Relaxed structures from a DFT study of these cases:
- aniline adsorbed on bare Ir(111)
- the reaction aniline → NHPh* + H* (by N-H scission) on bare Ir(111)
- the reaction aniline → C6H6N* + H* (by C-H scission) on bare Ir(111)

They can include metastable forms and reference structures, such as a clean host or a free molecule. Learned potentials proposed many of the starting structures, and made any amorphous part.

A slab (C6H7Ir64N), relaxed in r2SCAN+rVV10 with the first 32 atoms held:
78
Lattice="10.8437 0 0 -5.4218 9.3909 0 0 0 27.5" pbc="T T F"
Ir 0 1.565 6
Ir 2.711 1.565 6
Ir 5.422 1.565 6
Ir 8.133 1.565 6
Ir -1.356 3.913 6
Ir 1.356 3.913 6
Ir 4.066 3.913 6
Ir 6.777 3.913 6
Ir -2.711 6.261 6
Ir 0 6.261 6
Ir 2.711 6.261 6
Ir 5.422 6.261 6
Ir -4.066 8.608 6
Ir -1.356 8.608 6
Ir 1.356 8.608 6
Ir 4.066 8.608 6
Ir 1.356 0.783 8.214
Ir 4.066 0.783 8.214
Ir 6.777 0.783 8.214
Ir 9.488 0.783 8.214
Ir 0 3.13 8.214
Ir 2.711 3.13 8.214
Ir 5.422 3.13 8.214
Ir 8.133 3.13 8.214
Ir -1.356 5.478 8.214
Ir 1.356 5.478 8.214
Ir 4.066 5.478 8.214
Ir 6.777 5.478 8.214
Ir -2.711 7.826 8.214
Ir 0 7.826 8.214
Ir 2.711 7.826 8.214
Ir 5.422 7.826 8.214
Ir 8.135 0.009 10.366
Ir 1.369 2.339 10.407
Ir 4.051 2.336 10.402
Ir -1.345 2.362 10.386
Ir 6.77 2.354 10.382
Ir -2.712 4.72 10.4
Ir 0.001 4.72 10.432
Ir 2.704 4.692 10.393
Ir 5.417 4.698 10.392
Ir -1.372 7.046 10.404
Ir 1.341 7.043 10.401
Ir 4.067 7.047 10.382
Ir -4.065 7.053 10.4
Ir -5.408 9.389 10.405
Ir -2.718 9.387 10.42
Ir -0.014 9.384 10.39
Ir 5.464 1.602 12.545
Ir 5.377 6.231 12.55
Ir 1.406 8.639 12.538
Ir -0.03 1.595 12.554
Ir 8.14 1.579 12.561
Ir -1.364 3.906 12.567
Ir 1.375 3.905 12.579
Ir 4.057 3.911 12.572
Ir 6.779 3.915 12.561
Ir 0.026 6.248 12.644
Ir -2.744 6.252 12.63
Ir 2.722 6.263 12.568
Ir -1.288 8.632 12.639
Ir 4.04 8.617 12.555
Ir 2.734 1.554 12.734
Ir -4.148 8.62 12.709
C -2.719 6.997 14.644
C -1.449 7.742 14.62
C 2.858 0.652 14.727
N -0.287 6.875 14.73
C -3.905 7.869 14.743
C -1.355 9.171 14.72
C -3.832 9.292 14.772
H 0.553 7.367 15.025
H 4.998 0.218 15.07
H 0.721 0.442 15.135
H 6.028 7.399 15.102
H -2.732 6.134 15.315
H -0.459 6.073 15.33
H 2.916 1.501 15.408

A slab (C6H7Ir64N), relaxed in r2SCAN+rVV10 with the first 32 atoms held:
78
Lattice="10.8437 0 0 -5.4218 9.3909 0 0 0 27.5" pbc="T T F"
Ir 0 1.565 6
Ir 2.711 1.565 6
Ir 5.422 1.565 6
Ir 8.133 1.565 6
Ir -1.356 3.913 6
Ir 1.356 3.913 6
Ir 4.066 3.913 6
Ir 6.777 3.913 6
Ir -2.711 6.261 6
Ir 0 6.261 6
Ir 2.711 6.261 6
Ir 5.422 6.261 6
Ir -4.066 8.608 6
Ir -1.356 8.608 6
Ir 1.356 8.608 6
Ir 4.066 8.608 6
Ir 1.356 0.783 8.214
Ir 4.066 0.783 8.214
Ir 6.777 0.783 8.214
Ir 9.488 0.783 8.214
Ir 0 3.13 8.214
Ir 2.711 3.13 8.214
Ir 5.422 3.13 8.214
Ir 8.133 3.13 8.214
Ir -1.356 5.478 8.214
Ir 1.356 5.478 8.214
Ir 4.066 5.478 8.214
Ir 6.777 5.478 8.214
Ir -2.711 7.826 8.214
Ir 0 7.826 8.214
Ir 2.711 7.826 8.214
Ir 5.422 7.826 8.214
Ir 2.722 0.009 10.417
Ir 5.418 0.011 10.423
Ir 10.839 0.002 10.393
Ir 1.377 2.334 10.414
Ir 4.064 2.339 10.409
Ir 6.762 2.342 10.403
Ir 9.485 2.341 10.388
Ir -2.709 4.691 10.375
Ir 0.004 4.698 10.384
Ir 2.708 4.695 10.394
Ir 5.416 4.692 10.382
Ir -4.066 7.048 10.383
Ir -1.358 7.059 10.4
Ir 1.347 7.064 10.401
Ir 4.057 7.05 10.391
Ir 2.688 9.388 10.401
Ir 0.009 6.208 12.548
Ir 0.005 1.563 12.569
Ir 8.177 1.582 12.551
Ir -1.347 3.907 12.562
Ir 1.358 3.906 12.567
Ir 6.798 3.944 12.553
Ir 4.053 3.967 12.551
Ir -2.725 6.233 12.554
Ir 2.709 6.274 12.569
Ir 5.423 6.261 12.565
Ir -1.375 8.534 12.626
Ir -4.114 8.593 12.551
Ir 4.054 8.602 12.573
Ir 2.722 1.556 12.68
Ir 5.468 1.637 12.693
Ir 1.33 8.601 12.713
C 5.948 1.077 14.749
C 3.399 1.274 14.736
C 4.757 1.861 14.74
C -0.853 8.417 14.732
C 0.52 8.997 14.698
C -2.021 9.216 14.956
H 6.863 1.552 15.088
H 4.828 2.892 15.07
H -0.917 7.396 15.099
H -4.01 9.151 15.334
H 2.679 1.807 15.357
H -3.229 7.65 15.415
H 1.231 8.51 15.367
N -3.138 8.655 15.479

A slab (C6H7Ir64N), relaxed in r2SCAN+rVV10 with the first 32 atoms held:
78
Lattice="10.8437 0 0 -5.4218 9.3909 0 0 0 27.5" pbc="T T F"
Ir 0 1.565 6
Ir 2.711 1.565 6
Ir 5.422 1.565 6
Ir 8.133 1.565 6
Ir -1.356 3.913 6
Ir 1.356 3.913 6
Ir 4.066 3.913 6
Ir 6.777 3.913 6
Ir -2.711 6.261 6
Ir 0 6.261 6
Ir 2.711 6.261 6
Ir 5.422 6.261 6
Ir -4.066 8.608 6
Ir -1.356 8.608 6
Ir 1.356 8.608 6
Ir 4.066 8.608 6
Ir 1.356 0.783 8.214
Ir 4.066 0.783 8.214
Ir 6.777 0.783 8.214
Ir 9.488 0.783 8.214
Ir 0 3.13 8.214
Ir 2.711 3.13 8.214
Ir 5.422 3.13 8.214
Ir 8.133 3.13 8.214
Ir -1.356 5.478 8.214
Ir 1.356 5.478 8.214
Ir 4.066 5.478 8.214
Ir 6.777 5.478 8.214
Ir -2.711 7.826 8.214
Ir 0 7.826 8.214
Ir 2.711 7.826 8.214
Ir 5.422 7.826 8.214
Ir -0.001 0.003 10.384
Ir 2.705 0.005 10.376
Ir 6.775 2.348 10.385
Ir -1.352 2.351 10.381
Ir 1.352 2.378 10.422
Ir 4.057 2.358 10.386
Ir -2.705 4.697 10.386
Ir 0.012 4.704 10.41
Ir 2.698 4.705 10.414
Ir 5.413 4.7 10.383
Ir -4.069 7.047 10.378
Ir -1.339 7.035 10.412
Ir 1.357 7.025 10.423
Ir 4.043 7.033 10.418
Ir -0.002 9.387 10.383
Ir 2.708 9.384 10.381
Ir -1.4 3.887 12.544
Ir 4.107 3.886 12.543
Ir 1.358 8.654 12.541
Ir -0.008 1.543 12.562
Ir 2.72 1.541 12.559
Ir 5.422 1.565 12.563
Ir 8.129 1.562 12.567
Ir 6.78 3.911 12.562
Ir -2.732 6.266 12.559
Ir -0.038 6.272 12.646
Ir 5.454 6.267 12.555
Ir -4.061 8.608 12.565
Ir -1.369 8.62 12.559
Ir 4.084 8.633 12.559
Ir 1.337 3.871 12.762
Ir 2.771 6.289 12.801
C 2.008 4.195 14.796
C 0.601 4.406 14.767
C 2.904 5.357 14.767
C 0.045 5.777 14.778
C 2.37 6.687 14.877
H -0.05 3.623 15.14
H 3.926 5.2 15.096
C 0.939 6.857 15.058
H 2.402 3.275 15.212
H -0.954 5.871 15.192
H 3.002 7.473 15.275
H -0.496 8.202 15.502
H 1.073 8.83 15.472
N 0.493 8.008 15.594

A slab (C6H7Ir64N), relaxed in r2SCAN+rVV10 with the first 32 atoms held:
78
Lattice="10.8437 0 0 -5.4218 9.3909 0 0 0 27.5" pbc="T T F"
Ir 0 1.565 6
Ir 2.711 1.565 6
Ir 5.422 1.565 6
Ir 8.133 1.565 6
Ir -1.356 3.913 6
Ir 1.356 3.913 6
Ir 4.066 3.913 6
Ir 6.777 3.913 6
Ir -2.711 6.261 6
Ir 0 6.261 6
Ir 2.711 6.261 6
Ir 5.422 6.261 6
Ir -4.066 8.608 6
Ir -1.356 8.608 6
Ir 1.356 8.608 6
Ir 4.066 8.608 6
Ir 1.356 0.783 8.214
Ir 4.066 0.783 8.214
Ir 6.777 0.783 8.214
Ir 9.488 0.783 8.214
Ir 0 3.13 8.214
Ir 2.711 3.13 8.214
Ir 5.422 3.13 8.214
Ir 8.133 3.13 8.214
Ir -1.356 5.478 8.214
Ir 1.356 5.478 8.214
Ir 4.066 5.478 8.214
Ir 6.777 5.478 8.214
Ir -2.711 7.826 8.214
Ir 0 7.826 8.214
Ir 2.711 7.826 8.214
Ir 5.422 7.826 8.214
Ir 5.418 0.008 10.383
Ir 1.355 2.348 10.397
Ir 9.489 2.341 10.385
Ir 4.057 2.374 10.409
Ir 6.771 2.351 10.387
Ir 0.007 4.697 10.384
Ir 2.722 4.703 10.415
Ir 5.409 4.703 10.399
Ir 8.128 4.693 10.374
Ir 1.365 7.036 10.401
Ir 4.062 7.036 10.415
Ir 6.772 7.037 10.395
Ir -1.357 7.052 10.374
Ir -2.738 9.39 10.427
Ir 2.715 9.381 10.391
Ir 5.415 9.376 10.424
Ir 6.815 3.88 12.548
Ir -2.657 6.243 12.54
Ir 1.31 8.646 12.544
Ir -0.01 1.584 12.573
Ir 2.718 1.59 12.576
Ir 5.418 1.578 12.566
Ir 8.135 1.57 12.562
Ir -1.353 3.91 12.562
Ir 1.322 3.889 12.562
Ir -0.025 6.262 12.555
Ir 5.489 6.259 12.641
Ir -4.026 8.621 12.643
Ir -1.346 8.615 12.566
Ir 4.028 8.623 12.633
Ir 4.088 3.938 12.714
Ir 2.63 6.27 12.707
C 5.323 7.159 14.618
C 4.052 7.903 14.646
C 4.214 4.861 14.72
C 5.421 5.731 14.725
C 2.868 7.026 14.741
N -4.36 8.03 14.731
C 2.943 5.603 14.772
H -3.521 7.544 15.037
H 2.077 5.057 15.132
H 6.35 5.293 15.078
H 1.956 7.493 15.101
H -4.542 8.838 15.322
H 4.038 8.759 15.325
H 4.275 3.994 15.379

A slab (C6H7Ir64N), relaxed in r2SCAN+rVV10 with the first 32 atoms held:
78
Lattice="10.8437 0 0 -5.4218 9.3909 0 0 0 27.5" pbc="T T F"
Ir 0 1.565 6
Ir 2.711 1.565 6
Ir 5.422 1.565 6
Ir 8.133 1.565 6
Ir -1.356 3.913 6
Ir 1.356 3.913 6
Ir 4.066 3.913 6
Ir 6.777 3.913 6
Ir -2.711 6.261 6
Ir 0 6.261 6
Ir 2.711 6.261 6
Ir 5.422 6.261 6
Ir -4.066 8.608 6
Ir -1.356 8.608 6
Ir 1.356 8.608 6
Ir 4.066 8.608 6
Ir 1.356 0.783 8.214
Ir 4.066 0.783 8.214
Ir 6.777 0.783 8.214
Ir 9.488 0.783 8.214
Ir 0 3.13 8.214
Ir 2.711 3.13 8.214
Ir 5.422 3.13 8.214
Ir 8.133 3.13 8.214
Ir -1.356 5.478 8.214
Ir 1.356 5.478 8.214
Ir 4.066 5.478 8.214
Ir 6.777 5.478 8.214
Ir -2.711 7.826 8.214
Ir 0 7.826 8.214
Ir 2.711 7.826 8.214
Ir 5.422 7.826 8.214
Ir 0 0.004 10.384
Ir 2.71 0.017 10.398
Ir 5.42 0.023 10.406
Ir 8.128 0.005 10.376
Ir 1.368 2.344 10.398
Ir 6.758 2.348 10.429
Ir 9.482 2.349 10.383
Ir 4.069 2.351 10.43
Ir 0.01 4.69 10.377
Ir 2.725 4.689 10.405
Ir 5.407 4.683 10.428
Ir 8.115 4.69 10.402
Ir 1.353 7.046 10.377
Ir 4.065 7.043 10.376
Ir 6.772 7.041 10.384
Ir -1.358 7.06 10.379
Ir 1.314 3.94 12.547
Ir -1.354 8.558 12.547
Ir 2.68 1.547 12.62
Ir 8.177 1.541 12.559
Ir -0.012 1.557 12.563
Ir -1.331 3.913 12.559
Ir 6.834 3.945 12.609
Ir -2.696 6.282 12.559
Ir 0 6.259 12.558
Ir 2.702 6.294 12.557
Ir 5.422 6.311 12.557
Ir -4.082 8.6 12.565
Ir 1.382 8.584 12.557
Ir 4.07 8.611 12.566
Ir 5.451 1.496 12.746
Ir 4.022 3.972 12.739
C 4.429 1.113 14.74
C 3.134 1.801 14.69
C 3.175 3.264 14.741
N 6.827 3.951 14.844
C 5.664 1.822 14.867
C 5.629 3.253 14.872
C 4.401 3.991 14.862
H 4.421 0.068 15.035
H 2.262 3.775 15.031
H 7.666 3.453 15.121
H 6.807 4.928 15.116
H 2.326 1.331 15.246
H 6.556 1.327 15.236
H 4.409 5.011 15.232

A slab (C6H7Ir64N), relaxed in r2SCAN+rVV10 with the first 32 atoms held:
78
Lattice="10.8437 0 0 -5.4218 9.3909 0 0 0 27.5" pbc="T T F"
Ir 0 1.565 6
Ir 2.711 1.565 6
Ir 5.422 1.565 6
Ir 8.133 1.565 6
Ir -1.356 3.913 6
Ir 1.356 3.913 6
Ir 4.066 3.913 6
Ir 6.777 3.913 6
Ir -2.711 6.261 6
Ir 0 6.261 6
Ir 2.711 6.261 6
Ir 5.422 6.261 6
Ir -4.066 8.608 6
Ir -1.356 8.608 6
Ir 1.356 8.608 6
Ir 4.066 8.608 6
Ir 1.356 0.783 8.214
Ir 4.066 0.783 8.214
Ir 6.777 0.783 8.214
Ir 9.488 0.783 8.214
Ir 0 3.13 8.214
Ir 2.711 3.13 8.214
Ir 5.422 3.13 8.214
Ir 8.133 3.13 8.214
Ir -1.356 5.478 8.214
Ir 1.356 5.478 8.214
Ir 4.066 5.478 8.214
Ir 6.777 5.478 8.214
Ir -2.711 7.826 8.214
Ir 0 7.826 8.214
Ir 2.711 7.826 8.214
Ir 5.422 7.826 8.214
Ir 0.002 0.022 10.406
Ir 2.708 0.019 10.405
Ir 5.412 0 10.394
Ir 8.133 0.003 10.383
Ir 1.347 2.349 10.421
Ir 4.046 2.345 10.401
Ir 6.774 2.348 10.392
Ir -1.35 2.35 10.401
Ir -2.694 4.69 10.4
Ir -0.009 4.684 10.403
Ir 2.695 4.693 10.391
Ir 5.421 4.692 10.382
Ir -1.337 7.037 10.432
Ir 1.346 7.035 10.402
Ir 4.073 7.047 10.367
Ir -4.054 7.052 10.385
Ir 4.119 3.933 12.544
Ir 2.762 6.29 12.538
Ir 8.083 1.543 12.55
Ir 5.414 1.56 12.572
Ir -1.381 3.888 12.629
Ir 6.781 3.914 12.56
Ir 1.41 3.958 12.638
Ir -2.72 6.257 12.566
Ir 0.001 6.288 12.642
Ir 5.439 6.259 12.561
Ir -4.056 8.567 12.554
Ir -1.353 8.63 12.579
Ir 1.362 8.619 12.568
Ir 4.06 8.58 12.555
Ir -0.029 1.489 12.709
Ir 2.714 1.591 12.734
C -0.723 3.54 14.643
C 0.558 4.267 14.62
C -0.561 2.077 14.743
C 1.991 2.151 14.729
C 1.841 3.633 14.721
N 0.389 5.707 14.729
C 0.707 1.427 14.771
H 1.235 6.189 15.024
H 0.741 0.406 15.135
H 9.42 1.524 15.101
H 2.687 4.22 15.069
H -1.477 3.961 15.313
H -0.393 5.96 15.329
H 2.755 1.777 15.411

A slab (C6H7Ir64N), relaxed in r2SCAN+rVV10 with the first 32 atoms held:
78
Lattice="10.8437 0 0 -5.4218 9.3909 0 0 0 27.5" pbc="T T F"
Ir 0 1.565 6
Ir 2.711 1.565 6
Ir 5.422 1.565 6
Ir 8.133 1.565 6
Ir -1.356 3.913 6
Ir 1.356 3.913 6
Ir 4.066 3.913 6
Ir 6.777 3.913 6
Ir -2.711 6.261 6
Ir 0 6.261 6
Ir 2.711 6.261 6
Ir 5.422 6.261 6
Ir -4.066 8.608 6
Ir -1.356 8.608 6
Ir 1.356 8.608 6
Ir 4.066 8.608 6
Ir 1.356 0.783 8.214
Ir 4.066 0.783 8.214
Ir 6.777 0.783 8.214
Ir 9.488 0.783 8.214
Ir 0 3.13 8.214
Ir 2.711 3.13 8.214
Ir 5.422 3.13 8.214
Ir 8.133 3.13 8.214
Ir -1.356 5.478 8.214
Ir 1.356 5.478 8.214
Ir 4.066 5.478 8.214
Ir 6.777 5.478 8.214
Ir -2.711 7.826 8.214
Ir 0 7.826 8.214
Ir 2.711 7.826 8.214
Ir 5.422 7.826 8.214
Ir -1.353 2.344 10.374
Ir 1.354 2.336 10.386
Ir 4.066 2.342 10.378
Ir 6.783 2.341 10.38
Ir -2.711 4.718 10.41
Ir -0.008 4.712 10.406
Ir 2.708 4.704 10.384
Ir 5.424 4.706 10.382
Ir 1.338 7.041 10.413
Ir -4.057 7.053 10.405
Ir 4.073 7.052 10.397
Ir -2.715 9.376 10.402
Ir -0.015 9.378 10.414
Ir 2.715 9.383 10.385
Ir 5.428 9.376 10.415
Ir -1.369 7.047 10.461
Ir 2.712 1.607 12.545
Ir -1.352 3.864 12.548
Ir 5.392 6.229 12.546
Ir 1.391 8.63 12.547
Ir 0.002 1.579 12.56
Ir 5.443 1.591 12.556
Ir 8.141 1.567 12.559
Ir 1.377 3.891 12.552
Ir 4.071 3.907 12.562
Ir 6.766 3.876 12.555
Ir 2.731 6.244 12.554
Ir -4.061 8.618 12.616
Ir 4.064 8.609 12.648
Ir -2.759 6.189 12.736
Ir 0.066 6.233 12.659
Ir -1.317 8.681 12.725
H 4.071 8.604 14.236
C -3.546 8.331 14.687
C -2.34 6.101 14.844
N 0.127 6.109 14.826
C -1.042 6.762 14.805
C -3.537 6.868 14.759
C -1.011 8.225 14.793
C -2.225 8.969 14.752
H -0.013 5.113 15
H 6.376 6.384 15.042
H 3.228 0.615 15.07
H -2.371 5.082 15.218
H -0.102 8.675 15.176
H -4.337 8.823 15.25

A slab (C6H7Ir64N), relaxed in r2SCAN+rVV10 with the first 32 atoms held:
78
Lattice="10.8437 0 0 -5.4218 9.3909 0 0 0 27.5" pbc="T T F"
Ir 0 1.565 6
Ir 2.711 1.565 6
Ir 5.422 1.565 6
Ir 8.133 1.565 6
Ir -1.356 3.913 6
Ir 1.356 3.913 6
Ir 4.066 3.913 6
Ir 6.777 3.913 6
Ir -2.711 6.261 6
Ir 0 6.261 6
Ir 2.711 6.261 6
Ir 5.422 6.261 6
Ir -4.066 8.608 6
Ir -1.356 8.608 6
Ir 1.356 8.608 6
Ir 4.066 8.608 6
Ir 1.356 0.783 8.214
Ir 4.066 0.783 8.214
Ir 6.777 0.783 8.214
Ir 9.488 0.783 8.214
Ir 0 3.13 8.214
Ir 2.711 3.13 8.214
Ir 5.422 3.13 8.214
Ir 8.133 3.13 8.214
Ir -1.356 5.478 8.214
Ir 1.356 5.478 8.214
Ir 4.066 5.478 8.214
Ir 6.777 5.478 8.214
Ir -2.711 7.826 8.214
Ir 0 7.826 8.214
Ir 2.711 7.826 8.214
Ir 5.422 7.826 8.214
Ir 5.42 0.004 10.39
Ir 8.123 0.004 10.392
Ir 10.837 0.002 10.374
Ir 6.766 2.348 10.401
Ir -1.356 2.355 10.4
Ir 1.362 2.363 10.393
Ir 4.067 2.351 10.413
Ir -2.697 4.681 10.417
Ir 0.004 4.703 10.414
Ir 2.702 4.702 10.412
Ir 5.407 4.676 10.426
Ir -1.339 7.036 10.408
Ir 1.354 7.043 10.399
Ir 4.05 7.03 10.397
Ir 6.776 7.026 10.377
Ir -2.713 9.387 10.364
Ir -0.007 1.5 12.54
Ir 2.697 1.505 12.539
Ir 1.368 8.65 12.546
Ir 8.138 1.556 12.569
Ir 4.085 3.905 12.627
Ir 6.793 3.918 12.576
Ir -2.747 6.276 12.554
Ir 2.719 6.297 12.624
Ir 5.431 6.272 12.561
Ir -4.076 8.591 12.559
Ir -1.392 8.622 12.55
Ir 4.075 8.605 12.557
Ir 5.423 1.552 12.669
Ir -1.391 3.853 12.744
Ir 1.366 3.862 12.681
Ir -0.037 6.361 12.712
H 5.44 1.535 14.26
C -0.268 4.309 14.351
C 0.968 3.62 14.739
N 3.484 3.857 14.746
C 2.162 4.428 14.66
C -0.359 5.726 14.715
C 2.162 5.906 14.659
C 0.824 6.512 14.777
H 3.498 2.88 15.03
H 0.985 2.59 15.081
H -1.295 6.096 15.121
H 0.771 7.516 15.183
H 4.122 4.409 15.314
H 2.92 6.359 15.301
